Relaxed structures: R-3 CrBr3(0001) on P63/mmc WSe2(0001)

1 cell of CrBr3(0001) on 4 of WSe2(0001), with [11-20] along [11-20]; the film is strained by +4.3% and +4.3% in the plane and −4.8% along its normal. The learned potential PET-MAD placed the film on the substrate, for up to three pairs of terminations. DFT then relaxed up to 6 Å on each side of the interface, with the rest of the substrate held and the rest of the film rigid, and the same atoms of each slab alone.

The interface (18 Br, 6 Cr, 32 Se and 16 W atoms), relaxed in r2SCAN+rVV10:
72
Lattice="6.5986 0 0 -3.2993 5.7146 0 0 0 56" pbc="T T F"
Se 1.656 0.946 7.48
Se 4.955 0.946 7.48
Se 0.006 3.803 7.48
Se 3.306 3.803 7.48
W 0.004 1.898 9.143
W 3.303 1.898 9.143
W -1.646 4.755 9.143
W 1.653 4.755 9.143
Se 1.653 0.945 10.804
Se 4.953 0.945 10.804
Se 0.004 3.803 10.804
Se 3.303 3.803 10.804
Se 0 1.905 14.12
Se 3.299 1.905 14.12
Se -1.65 4.762 14.12
Se 1.65 4.762 14.12
W 1.65 0.952 15.786
W 4.949 0.952 15.786
W 0 3.81 15.786
W 3.299 3.81 15.786
Se 0 1.905 17.452
Se 3.299 1.905 17.452
Se -1.65 4.762 17.452
Se 1.65 4.762 17.452
Se 1.65 0.952 20.661
Se 4.949 0.952 20.661
Se 0 3.81 20.661
Se 3.299 3.81 20.661
W 0 1.905 22.328
W 3.299 1.905 22.328
W -1.65 4.762 22.328
W 1.65 4.762 22.328
Se 1.65 0.952 23.994
Se 4.949 0.952 23.994
Se 0 3.81 23.994
Se 3.299 3.81 23.994
Se 0.001 1.921 27.293
Se 3.3 1.925 27.293
Se -1.644 4.781 27.293
Se 1.652 4.782 27.293
W 1.651 0.971 28.96
W 4.948 0.971 28.96
W 0.006 3.826 28.959
W 3.302 3.832 28.959
Se -0.001 1.919 30.626
Se 3.298 1.93 30.623
Se -1.639 4.779 30.62
Se 1.653 4.783 30.628
Br 3.981 0.956 34.088
Br 0.958 3.026 34.084
Br -2.626 5.09 34.091
Cr 1.871 1.12 35.488
Cr 1.87 4.929 35.49
Br -0.246 0.973 36.877
Br 2.801 3.027 36.876
Br -0.243 5.074 36.876
Br 4.016 1.228 40.026
Br 0.707 2.924 40.026
Br -2.406 4.926 40.026
Cr 1.872 1.121 41.389
Cr -1.427 3.026 41.396
Br -0.263 1.223 42.759
Br 3.028 2.919 42.759
Br -0.448 4.936 42.759
Br 4.192 1.116 45.856
Br 0.716 3.133 45.856
Br -2.592 4.829 45.856
Cr -1.427 3.026 47.219
Cr 1.872 4.931 47.226
Br -0.448 1.126 48.589
Br 3.037 3.128 48.589
Br -0.272 4.824 48.589

The strained slab of R-3 CrBr3(0001) alone (18 Br and 6 Cr atoms), relaxed in r2SCAN+rVV10:
24
Lattice="6.5986 0 0 -3.2993 5.7146 0 0 0 28" pbc="T T F"
Br 3.975 0.963 6.756
Br 0.956 3.024 6.755
Br -2.617 5.091 6.757
Cr 1.871 4.932 8.149
Cr 1.87 1.122 8.154
Br -0.25 0.975 9.539
Br 2.8 3.032 9.54
Br -0.24 5.077 9.54
Br 4.016 1.228 12.634
Br 0.707 2.924 12.634
Br -2.406 4.925 12.634
Cr 1.872 1.121 13.996
Cr -1.427 3.026 14.004
Br -0.263 1.223 15.366
Br 3.028 2.918 15.366
Br -0.448 4.936 15.366
Br 4.192 1.115 18.464
Br 0.716 3.133 18.464
Br -2.592 4.829 18.464
Cr -1.427 3.026 19.826
Cr 1.872 4.93 19.834
Br -0.448 1.126 21.196
Br 3.037 3.127 21.196
Br -0.272 4.823 21.196
